Relaxed crystal structures

Mn19O20 (I222), relaxed in r2SCAN+U:
{"group": "I222", "cell": {"a": 24.096, "b": 9.175, "c": 4.73}, "sites": [["Mn", "4f", 0.098, 0, 0.5], ["Mn", "4f", 0.2993, 0, 0.5], ["Mn", "4e", 0.201, 0, 0], ["Mn", "4e", 0.4029, 0, 0], ["Mn", "2d", 0, 0.5, 0], ["Mn", "4h", 0.5, 0.264, 0], ["Mn", "8k", 0.1003, 0.2501, -0.0091], ["Mn", "8k", 0.3014, 0.2489, -0.003], ["O", "8k", 0.0558, 0.1517, 0.287], ["O", "8k", 0.15, 0.1212, 0.7479], ["O", "8k", 0.2501, 0.1279, 0.2496], ["O", "8k", 0.3512, 0.1202, 0.7489], ["O", "8k", 0.4537, 0.1321, 0.242]]}
